Relaxed structures from a DFT study of these cases:
- C on Si's site with added H near the interface of SiO2 on Si(001)
- C on Si's site near the interface of SiO2 on Si(001)

They can include metastable forms and reference structures, such as a clean host or a free molecule. Learned potentials proposed many of the starting structures, and made any amorphous part.

A periodic cell (CH7O86Si165, net moment 1 μB), relaxed in r2SCAN:
259
Lattice="12.1738 0 0 0 12.1738 0 -0.3008 0.1299 29.8115" pbc="T T T"
O 0.965 8.323 0.004
O 5.969 6.062 0.103
Si 9.353 11.251 0.108
O 3.803 1.386 0.214
Si 2.46 8.947 0.405
Si 2.251 0.925 0.54
O 10.407 10.086 0.476
Si 4.481 5.546 0.643
Si 11.725 7.677 0.636
Si 7.107 10.563 0.624
Si 5.284 1.917 0.697
Si 11.9 3.906 0.738
Si 7.456 6.609 0.674
Si 9.552 3.279 0.898
O 9.87 0.299 1.02
Si 2.31 10.981 1.678
Si 3.509 7.334 1.825
Si 6.104 0.073 1.924
Si 7.192 8.583 1.928
Si 10.897 9.431 1.923
Si 1.104 2.43 1.957
Si 8.402 4.957 2.043
Si 12.09 5.866 1.99
Si 4.813 3.729 2.073
Si 9.65 1.39 2.225
Si 4.158 11.559 3.143
Si 5.314 8.005 3.24
Si 0.503 10.417 3.165
Si 2.909 3.136 3.321
Si 1.754 6.637 3.264
Si 9.026 9.084 3.328
Si 7.791 0.681 3.438
Si 6.628 4.273 3.42
Si 10.234 5.55 3.395
Si 11.567 1.781 3.46
Si 1.107 8.547 4.545
Si 3.532 1.214 4.57
Si 5.973 6.172 4.644
Si 4.726 9.801 4.622
Si 10.854 3.675 4.709
Si 2.348 4.913 4.728
Si 8.421 10.947 4.669
Si 12.112 12.106 4.729
Si 7.182 2.466 4.799
Si 9.631 7.339 4.767
Si 1.768 0.606 6.028
Si 5.311 1.817 6.043
Si 4.183 5.525 6.046
Si 11.504 7.968 6.024
Si 2.911 9.153 5.976
Si 6.561 10.365 6.005
Si 10.242 11.54 6.042
Si 9.034 3.067 6.092
Si 0.505 4.301 6.056
Si 7.774 6.732 6.063
Si 9.637 1.206 7.388
Si 1.127 2.45 7.38
Si 4.756 3.672 7.391
Si 8.385 4.901 7.427
Si 12.079 6.132 7.397
Si 3.544 7.351 7.385
Si 7.156 8.559 7.4
Si 10.861 9.75 7.428
Si 2.341 10.959 7.392
Si 5.954 12.167 7.406
Si 7.799 0.625 8.743
Si 11.463 1.826 8.722
Si 10.239 5.516 8.742
Si 8.989 9.155 8.742
Si 2.945 3.075 8.756
Si 6.553 4.282 8.793
Si 1.732 6.724 8.756
Si 5.356 7.933 8.786
Si 0.52 10.387 8.773
Si 4.141 11.535 8.792
Si -0.087 0.051 10.127
Si 3.553 1.237 10.106
Si 7.207 2.452 10.115
Si 10.855 3.659 10.069
Si 2.365 4.907 10.124
Si 9.56 7.313 10.088
Si 1.117 8.543 10.114
Si 8.413 10.986 10.113
Si 5.915 6.105 10.186
Si 4.738 9.714 10.185
Si 0.536 4.227 11.404
Si 11.395 7.966 11.377
Si 1.738 0.669 11.495
Si 5.382 1.839 11.464
Si 9.037 3.089 11.461
Si 7.781 6.675 11.514
Si 6.588 10.387 11.483
Si 10.251 11.61 11.467
Si 4.093 5.526 11.622
Si 2.906 9.062 11.56
Si 11.812 6.015 12.528
Si 9.671 1.288 12.815
Si 7.173 8.542 12.805
Si 10.838 9.754 12.787
Si 2.339 10.969 12.779
Si 1.19 2.511 12.893
Si 4.787 3.635 12.861
Si 8.393 4.841 12.911
Si 6.001 12.225 12.851
Si 3.419 7.3 13.12
H 1.24 6.444 13.861
Si 8.992 9.179 14.133
Si 0.562 10.215 14.095
Si 7.848 0.734 14.187
Si 11.507 1.88 14.179
Si 10.304 5.468 14.16
Si 5.376 7.995 14.217
Si 4.136 11.6 14.156
Si 3.021 3.14 14.31
Si 6.552 4.225 14.297
C 2.091 6.805 14.49
Si 9.766 7.372 15.413
Si -0.045 12.125 15.36
Si 2.536 5.189 15.524
Si 6.022 6.182 15.528
Si 1.304 8.338 15.464
Si 8.421 11.054 15.472
Si 10.961 3.698 15.607
Si 4.827 9.838 15.577
Si 3.59 1.174 15.652
Si 7.177 2.403 15.758
Si 8.001 6.601 16.669
Si 10.396 11.365 16.688
Si 1.786 0.104 16.792
Si 0.745 4.386 16.833
Si 11.429 8.342 16.776
Si 2.899 9.351 16.822
Si 6.492 10.957 16.811
Si 8.935 3.562 16.887
Si 5.563 1.072 17.011
Si 4.321 5.631 17.035
O 10.991 9.882 17.035
O 8.335 5.069 17.147
O 2.279 10.791 17.269
O 0.401 5.748 17.638
H 4.694 4.348 17.7
O 7.893 7.651 17.915
H 10.187 12.128 17.948
O 1.204 3.328 17.995
O 1.277 0.744 18.204
O 3.132 8.48 18.206
O 6.915 10.177 18.209
O 11.422 7.849 18.341
O 9.296 3.12 18.426
Si 4.185 7.335 18.693
Si 7.076 8.69 18.838
Si 11.721 6.359 18.859
Si 1.62 2.113 18.978
O 10.351 5.534 19.019
O 5.592 8.079 19.016
Si 4.637 1.351 19.212
O 3.221 2.18 19.239
Si 9.67 4.189 19.598
O 4.365 12.021 19.809
O 5.634 2.151 20.212
O 0.429 6.346 20.191
O 3.727 6.752 20.162
O 7.895 8.821 20.222
O 0.78 2.089 20.364
O 8.371 4.639 20.413
O 10.759 3.488 20.527
H 2.159 11.02 20.578
O 6.062 5.721 20.814
O 10.613 0.92 21.106
O 8.015 1.48 21.069
H 2.416 7.987 21.113
O 8.765 11.16 21.117
Si 3.488 11.399 21.051
Si 11.553 2.252 21.158
Si 4.712 6.375 21.417
Si 6.571 2.037 21.525
Si 7.269 4.93 21.534
Si 8.157 9.721 21.542
Si 9.142 0.464 21.631
Si 0.551 6.953 21.68
O 4.223 10.106 21.689
O 1.728 8.052 21.784
O 6.747 3.522 22.145
O 11.328 7.657 22.069
O 3.367 0.365 22.2
O 5.097 7.715 22.222
O 4 5.265 22.346
O 6.744 9.853 22.305
O 5.883 1.077 22.647
O 0.797 5.681 22.649
O 9.213 9.06 22.551
Si 5.263 9.279 22.595
O 11.81 2.667 22.703
O 7.795 5.85 22.76
O 9.055 0.545 23.247
Si 4.354 1.144 23.211
O 3.919 2.695 23.171
O 9.981 4.575 23.2
Si 10.405 8.243 23.243
Si 3.884 4.239 23.593
Si 11.02 3.514 23.841
Si 8.966 5.652 23.862
O 9.749 7.039 24.116
Si 1.087 5.309 24.186
O 11.307 9.147 24.245
O 5.013 9.45 24.196
O 2.463 4.495 24.305
O 11.31 0.225 24.457
Si 9.864 0.932 24.581
O 4.255 0.459 24.684
O 10.121 2.518 24.738
O -0.083 4.326 24.738
O 5.053 4.52 24.686
O 1.148 6.67 25.038
O 1.709 11.99 24.965
O 4.806 7.064 25.129
O 8.387 5.106 25.261
Si 5.446 8.514 25.452
O 7.073 8.489 25.606
Si 0.232 12.156 25.607
Si 3.097 12.279 25.762
O 9.069 0.445 25.879
Si 4.949 5.633 25.86
Si 11.191 9.381 25.853
O 9.597 9.426 26.11
O -0.234 10.756 26.315
Si 1.128 7.38 26.486
O 2.272 8.527 26.501
O 0.32 1.323 26.555
Si 8.078 9.264 26.623
O 2.915 1.397 26.733
Si 7.749 5.079 26.739
O 6.285 5.761 26.748
O 11.875 8.139 26.655
O 3.324 11.01 26.733
O 3.68 5.265 26.771
O 7.46 10.753 26.807
O 4.83 8.978 26.881
O 7.448 3.561 27.187
Si 8.28 12.1 27.171
Si 3.333 9.482 27.258
Si 1.559 1.933 27.452
O 1.75 3.554 27.605
O 1.389 6.213 27.599
O 7.267 1.04 27.736
Si 2.479 5.008 27.811
O 8.735 5.879 27.751
O 8.165 8.475 28.03
Si 7.275 2.514 28.398
O 9.319 11.739 28.357
Si 8.734 7.15 28.792
O 3.021 9.381 28.846
O 1.262 1.221 28.88
H -0.17 4.274 29.141
O 5.882 2.601 29.237
H 6.019 10.479 29.192
O 8.55 2.789 29.349
O 3.157 5.142 29.278
O 10.263 7.42 29.324

A periodic cell (CH7O86Si165, charge +1), relaxed in r2SCAN:
259
Lattice="12.1738 0 0 0 12.1738 0 -0.3008 0.1299 29.8115" pbc="T T T"
O 0.976 8.331 0.009
O 5.988 6.072 0.113
Si 9.366 11.257 0.111
O 3.823 1.392 0.226
Si 2.472 8.954 0.41
Si 2.272 0.929 0.547
O 10.422 10.096 0.484
Si 4.499 5.554 0.647
Si 11.734 7.684 0.637
Si 7.123 10.569 0.635
Si 5.303 1.923 0.71
Si 11.916 3.911 0.744
Si 7.476 6.617 0.682
Si 9.569 3.287 0.903
O 9.88 0.31 1.019
Si 2.332 10.985 1.691
Si 3.527 7.342 1.831
Si 6.123 0.079 1.938
Si 7.215 8.592 1.941
Si 10.913 9.438 1.929
Si 1.12 2.434 1.962
Si 12.105 5.873 1.992
Si 4.831 3.738 2.082
Si 8.42 4.963 2.05
Si 9.666 1.396 2.228
Si 5.335 8.009 3.249
Si 0.52 10.42 3.172
Si 4.183 11.559 3.161
Si 2.926 3.14 3.326
Si 1.77 6.643 3.265
Si 9.048 9.098 3.345
Si 6.649 4.282 3.429
Si 10.253 5.556 3.4
Si 7.811 0.688 3.45
Si 11.584 1.784 3.464
Si 3.549 1.219 4.576
Si 1.128 8.55 4.551
Si 4.762 9.8 4.644
Si 10.873 3.68 4.712
Si 2.365 4.918 4.731
Si 5.997 6.18 4.657
Si 8.448 10.964 4.692
Si -0.047 12.109 4.736
Si 7.205 2.476 4.81
Si 9.653 7.344 4.774
Si 1.781 0.608 6.03
Si 5.331 1.821 6.044
Si 4.201 5.527 6.049
Si 11.525 7.972 6.03
Si 2.934 9.153 5.982
Si 6.604 10.358 6.037
Si 9.059 3.077 6.105
Si 0.522 4.307 6.06
Si 7.803 6.736 6.079
Si 10.266 11.565 6.072
Si 9.673 1.24 7.429
Si 1.141 2.454 7.381
Si 4.773 3.673 7.392
Si 8.416 4.907 7.445
Si -0.075 6.136 7.405
Si 3.566 7.35 7.39
Si 7.215 8.55 7.446
Si 10.878 9.754 7.433
Si 2.356 10.961 7.391
Si 5.977 12.175 7.408
Si 7.819 0.63 8.748
Si 2.957 3.068 8.748
Si 11.502 1.881 8.78
Si 6.575 4.277 8.789
Si 10.268 5.524 8.768
Si 1.752 6.726 8.761
Si 5.383 7.929 8.788
Si 9.062 9.132 8.811
Si 0.528 10.394 8.765
Si 4.158 11.542 8.782
Si -0.083 0.052 10.124
Si 3.562 1.235 10.102
Si 7.226 2.454 10.12
Si 2.375 4.891 10.114
Si 1.113 8.551 10.104
Si 8.424 10.988 10.12
Si 10.914 3.729 10.155
Si 5.952 6.098 10.179
Si 9.663 7.286 10.187
Si 4.752 9.721 10.165
Si 1.74 0.655 11.48
Si 5.394 1.832 11.458
Si 9.06 3.097 11.465
Si 0.6 4.338 11.531
Si 7.806 6.674 11.52
Si 11.525 7.899 11.521
Si 2.905 9.078 11.512
Si 6.588 10.381 11.473
Si 10.252 11.621 11.466
Si 4.113 5.505 11.58
Si 9.673 1.296 12.826
Si 4.817 3.635 12.849
Si 7.105 8.518 12.794
Si 10.799 9.749 12.769
Si 2.316 10.955 12.768
Si 5.991 12.21 12.844
Si 1.194 2.49 12.876
Si 8.484 4.865 12.908
Si 0.204 6.184 12.973
Si 3.286 7.252 13.011
Si 8.932 9.172 14.11
Si 0.498 10.253 14.07
Si 4.117 11.571 14.139
Si 7.838 0.718 14.177
Si 11.507 1.898 14.195
Si 10.433 5.527 14.155
C 1.725 6.701 14.165
Si 5.258 7.945 14.176
Si 3.026 3.079 14.272
Si 6.597 4.226 14.279
Si 2.361 5.171 15.303
Si 1.172 8.271 15.303
Si 9.663 7.353 15.395
Si -0.1 12.133 15.384
Si 5.952 6.155 15.494
Si 8.376 11.032 15.465
Si 10.865 3.713 15.625
Si 4.771 9.79 15.558
Si 3.559 1.121 15.653
Si 7.13 2.373 15.738
Si 0.713 4.239 16.736
Si 7.912 6.572 16.677
Si 11.332 8.333 16.692
Si 2.81 9.24 16.721
Si 10.339 11.344 16.7
Si 6.439 10.921 16.794
Si 1.751 12.202 16.783
Si 8.837 3.533 16.893
Si 4.157 5.62 16.894
Si 5.528 1.04 17
O 10.947 9.861 17.059
O 8.257 5.046 17.17
O 2.145 10.659 17.172
H 4.366 4.27 17.497
H 1.46 6.209 17.7
O 0.633 5.694 17.765
O 1.194 3.215 17.9
O 7.856 7.619 17.93
H 10.128 12.098 17.964
O 2.991 8.355 18.122
O 1.328 0.64 18.239
O 11.434 7.763 18.243
O 6.883 10.158 18.194
O 9.195 3.065 18.427
Si 4.12 7.283 18.63
O 10.464 5.357 18.839
Si 7.013 8.669 18.822
Si 11.696 6.349 18.903
O 5.508 8.072 18.897
Si 1.625 2.045 18.959
Si 4.629 1.332 19.204
O 3.217 2.181 19.229
Si 9.653 4.131 19.563
O 4.334 12.006 19.793
O 3.711 6.707 20.115
O 5.643 2.124 20.188
O 0.376 6.38 20.227
O 7.798 8.795 20.225
O 0.756 2.083 20.322
O 8.433 4.767 20.371
O 10.716 3.434 20.509
H 2.12 11.058 20.596
O 6.078 5.749 20.775
O 10.619 0.874 21.101
O 8.031 1.461 21.056
Si 11.541 2.216 21.147
H 2.426 8.004 21.146
O 8.745 11.129 21.092
Si 3.461 11.411 21.056
Si 4.711 6.369 21.381
Si 6.589 2.035 21.499
Si 7.298 4.969 21.494
Si 8.106 9.708 21.534
Si 9.141 0.425 21.624
Si 0.531 6.995 21.727
O 4.175 10.103 21.685
O 1.707 8.092 21.78
O 6.797 3.538 22.059
O 11.305 7.694 22.078
O 3.383 0.388 22.191
O 5.062 7.726 22.171
O 4.016 5.257 22.315
O 6.699 9.874 22.297
O 9.158 9.034 22.54
O 5.899 1.108 22.643
Si 5.225 9.282 22.588
O 11.806 2.668 22.676
O 0.787 5.709 22.659
O 7.799 5.863 22.745
O 9.06 0.498 23.238
Si 4.367 1.16 23.211
O 3.926 2.708 23.16
O 9.986 4.588 23.185
Si 10.366 8.261 23.258
Si 3.891 4.251 23.583
Si 11.013 3.51 23.821
Si 8.962 5.653 23.859
O 9.739 7.042 24.124
Si 1.082 5.311 24.195
O 11.271 9.173 24.245
O 4.985 9.439 24.187
O 2.467 4.514 24.282
O 11.321 0.24 24.455
Si 9.863 0.919 24.572
O 4.262 0.468 24.677
O 10.098 2.513 24.695
O -0.082 4.309 24.721
O 5.059 4.531 24.673
O 1.135 6.667 25.049
O 1.715 12.001 24.964
O 4.809 7.065 25.118
O 8.381 5.1 25.251
Si 5.44 8.517 25.45
O 7.067 8.508 25.6
Si 0.238 12.168 25.61
Si 3.105 0.115 25.761
O 9.073 0.441 25.876
Si 4.952 5.637 25.856
Si 11.181 9.396 25.861
O 9.589 9.437 26.123
O -0.235 10.768 26.313
Si 1.125 7.389 26.496
O 2.267 8.536 26.5
O 0.329 1.332 26.562
Si 8.068 9.275 26.631
O 2.926 1.408 26.729
Si 7.753 5.086 26.738
O 6.288 5.767 26.742
O 11.871 8.149 26.65
O 3.331 11.016 26.727
O 3.68 5.267 26.76
O 7.454 10.764 26.816
O 4.825 8.979 26.878
O 7.455 3.571 27.194
Si 8.287 12.106 27.175
Si 3.332 9.49 27.257
Si 1.572 1.94 27.458
O 1.761 3.562 27.611
O 1.397 6.222 27.607
O 7.283 1.053 27.741
O 8.743 5.895 27.739
Si 2.489 5.017 27.816
O 8.155 8.479 28.033
Si 7.291 2.525 28.406
O 9.329 11.739 28.357
Si 8.742 7.158 28.79
O 3.023 9.392 28.846
O 1.286 1.222 28.885
H -0.154 4.277 29.147
H 6.026 10.483 29.208
O 5.902 2.607 29.251
O 3.179 5.155 29.277
O 10.272 7.433 29.321
O 8.569 2.803 29.351

A periodic cell (CH7O86Si165, charge +1), relaxed in HSE06:
259
Lattice="12.1738 0 0 0 12.1738 0 -0.3008 0.1299 29.8115" pbc="T T T"
O 0.951 8.349 0.037
O 5.964 6.111 0.127
Si 9.362 11.286 0.137
O 3.802 1.408 0.251
Si 2.446 8.974 0.416
O 10.419 10.131 0.514
Si 2.252 0.947 0.567
Si 4.473 5.586 0.638
Si 5.284 1.946 0.709
Si 7.453 6.65 0.686
Si 11.711 7.703 0.656
Si 7.119 10.6 0.655
Si 11.894 3.94 0.762
Si 9.548 3.319 0.921
O 9.869 0.345 1.034
Si 2.317 11.006 1.7
Si 3.508 7.369 1.834
Si 6.107 0.11 1.943
Si 7.2 8.622 1.95
Si 10.902 9.461 1.947
Si 1.105 2.466 1.97
Si 12.089 5.899 2.011
Si 4.813 3.771 2.071
Si 8.403 5.003 2.057
Si 9.651 1.43 2.239
Si 5.316 8.044 3.246
Si 0.511 10.447 3.18
Si 4.167 11.592 3.158
Si 2.912 3.182 3.32
Si 1.757 6.677 3.273
Si 6.628 4.321 3.421
Si 10.234 5.592 3.407
Si 9.031 9.129 3.351
Si 7.794 0.724 3.45
Si 11.571 1.822 3.469
Si 3.538 1.261 4.561
Si 5.983 6.219 4.647
Si 1.119 8.584 4.557
Si 4.746 9.837 4.636
Si 10.862 3.72 4.712
Si 2.358 4.956 4.731
Si 8.433 11.001 4.684
Si 12.117 12.143 4.73
Si 7.194 2.52 4.798
Si 9.641 7.38 4.777
Si 1.773 0.654 6.012
Si 5.32 1.871 6.022
Si 4.195 5.574 6.042
Si 11.511 8.012 6.029
Si 2.925 9.195 5.978
Si 6.585 10.402 6.019
Si 9.045 3.119 6.094
Si 0.512 4.354 6.054
Si 7.787 6.777 6.07
Si 10.253 11.605 6.055
Si 5.972 0.056 7.376
Si 9.667 1.28 7.407
Si 1.136 2.498 7.361
Si 4.777 3.721 7.373
Si 8.409 4.952 7.43
Si 12.093 6.183 7.402
Si 3.56 7.397 7.385
Si 7.193 8.598 7.422
Si 10.856 9.799 7.418
Si 2.35 11.013 7.369
Si 7.814 0.67 8.72
Si 11.493 1.931 8.75
Si 2.958 3.122 8.715
Si 0.514 10.45 8.727
Si 4.159 11.606 8.745
Si 6.575 4.324 8.775
Si 10.258 5.573 8.754
Si 1.746 6.784 8.755
Si 5.377 7.98 8.78
Si 9.027 9.188 8.784
Si -0.102 0.099 10.084
Si 3.571 1.299 10.064
Si 7.254 2.498 10.087
Si 10.913 3.772 10.132
Si 2.376 4.934 10.087
Si 9.624 7.348 10.142
Si 1.105 8.628 10.076
Si 4.759 9.802 10.127
Si 8.398 11.039 10.109
Si 5.956 6.144 10.166
Si 1.731 0.721 11.41
Si 5.422 1.877 11.405
Si 11.472 7.996 11.441
Si 10.234 11.677 11.432
Si 9.076 3.132 11.455
Si 0.593 4.414 11.498
Si 4.1 5.577 11.548
Si 7.808 6.711 11.515
Si 2.914 9.199 11.455
Si 6.568 10.428 11.481
Si 10.784 9.824 12.736
Si 2.304 11.067 12.741
Si 5.998 0.115 12.846
Si 9.677 1.326 12.82
Si 1.124 2.51 12.818
Si 4.905 3.7 12.78
Si 7.091 8.549 12.79
Si 8.526 4.9 12.897
Si 0.149 6.312 12.855
Si 3.265 7.379 12.915
C 1.635 6.977 13.932
Si 3.069 3.022 14.042
Si 0.486 10.364 14.029
Si 10.483 5.553 14.138
Si 8.936 9.206 14.08
Si 4.106 11.677 14.127
Si 7.854 0.752 14.191
Si 11.502 1.905 14.214
Si 5.224 7.98 14.157
Si 6.649 4.26 14.268
H 1.913 6.125 14.571
Si 1.152 8.404 15.179
Si 9.699 7.39 15.341
Si -0.089 12.155 15.431
Si 5.959 6.168 15.475
Si 4.767 9.861 15.518
Si 8.394 11.048 15.463
Si 10.984 3.736 15.613
Si 3.554 1.167 15.846
Si 7.181 2.415 15.757
Si 2.93 3.804 16.14
Si 7.958 6.607 16.622
Si 11.396 8.316 16.636
Si 2.835 9.173 16.644
Si 10.354 11.302 16.727
Si 6.449 10.94 16.781
Si 8.936 3.584 16.882
Si 1.741 12.108 16.888
Si 0.746 3.979 17.036
Si 5.589 1.062 17.063
O 8.334 5.092 17.102
Si 4.589 5.267 17.15
O 10.955 9.819 17.073
O 2.171 10.564 17.19
O 0.773 5.48 17.665
H 5.479 4.337 17.902
O 7.894 7.659 17.863
O 3.087 8.138 17.908
H 10.13 12.043 17.994
O 11.618 7.63 18.091
O 6.836 10.138 18.164
O 0.738 2.96 18.298
O 1.34 0.448 18.375
O 9.26 3.111 18.411
Si 4.175 7.135 18.592
Si 11.951 6.204 18.736
O 5.536 7.985 18.82
Si 7.009 8.648 18.778
O 10.598 5.338 18.877
Si 1.527 1.841 19.16
O 3.134 2.123 19.237
Si 4.578 1.317 19.253
Si 9.783 4.126 19.576
O 4.304 11.983 19.814
O 0.513 6.365 20.138
O 3.762 6.667 20.105
O 7.764 8.791 20.19
O 5.559 2.122 20.251
O 8.546 4.731 20.404
O 10.81 3.323 20.491
O 0.791 1.766 20.587
H 2.131 10.981 20.658
O 6.144 5.722 20.76
O 7.958 1.385 21.051
H 2.475 7.951 21.124
Si 3.474 11.354 21.093
O 10.549 0.806 21.168
Si 11.522 2.1 21.243
O 8.697 11.089 21.162
Si 4.759 6.312 21.364
Si 6.558 2.022 21.525
Si 7.368 4.943 21.478
Si 8.099 9.638 21.533
Si 0.579 6.956 21.638
Si 9.069 0.389 21.678
O 4.227 10.053 21.676
O 1.764 8.042 21.761
O 6.838 3.522 22.04
O 11.365 7.67 22.017
O 3.408 0.323 22.232
O 5.064 7.656 22.187
O 4.066 5.179 22.271
O 6.723 9.761 22.35
O 9.187 8.936 22.464
O 0.782 5.679 22.606
Si 5.232 9.208 22.604
O 5.887 1.125 22.7
O 7.82 5.839 22.746
O 11.747 2.593 22.757
Si 4.353 1.139 23.249
O 3.88 2.673 23.188
O 9.965 4.533 23.211
Si 10.414 8.211 23.192
O 8.995 0.544 23.287
Si 3.889 4.227 23.568
Si 10.997 3.487 23.875
Si 8.976 5.636 23.861
Si 1.077 5.316 24.145
O 9.8 7.001 24.079
O 2.471 4.542 24.248
O 11.26 9.157 24.199
O 4.958 9.386 24.192
O 11.27 0.237 24.483
Si 9.823 0.935 24.614
O 4.239 0.459 24.717
O -0.072 4.316 24.709
O 5.049 4.512 24.663
O 10.09 2.518 24.789
O 1.129 6.674 24.997
O 1.68 12.013 24.97
O 4.79 7.038 25.168
O 8.393 5.132 25.27
Si 5.411 8.495 25.474
O 7.035 8.506 25.627
Si 0.203 12.155 25.618
Si 11.159 9.371 25.812
Si 3.064 12.284 25.778
O 9.034 0.448 25.909
Si 4.94 5.594 25.864
O 9.569 9.419 26.082
O -0.257 10.736 26.285
Si 1.105 7.371 26.452
O 2.238 8.523 26.503
O 0.299 1.3 26.595
O 11.847 8.124 26.602
Si 8.061 9.272 26.628
Si 7.754 5.074 26.747
O 6.276 5.718 26.749
O 3.276 11.007 26.736
O 2.889 1.396 26.753
O 3.677 5.194 26.764
O 7.453 10.757 26.843
O 4.786 8.983 26.886
O 7.477 3.551 27.191
Si 8.266 12.104 27.208
Si 3.29 9.483 27.259
Si 1.538 1.926 27.479
O 1.731 3.546 27.64
O 1.382 6.198 27.552
O 7.266 1.046 27.787
Si 2.469 5.001 27.807
O 8.718 5.884 27.77
O 8.169 8.478 28.027
Si 7.279 2.531 28.419
O 9.316 11.75 28.383
Si 8.73 7.162 28.798
O 2.986 9.395 28.848
O 1.259 1.224 28.913
H -0.18 4.313 29.167
H 6.03 10.513 29.227
O 5.881 2.624 29.251
O 3.149 5.197 29.269
O 8.537 2.833 29.381
O 10.25 7.435 29.35
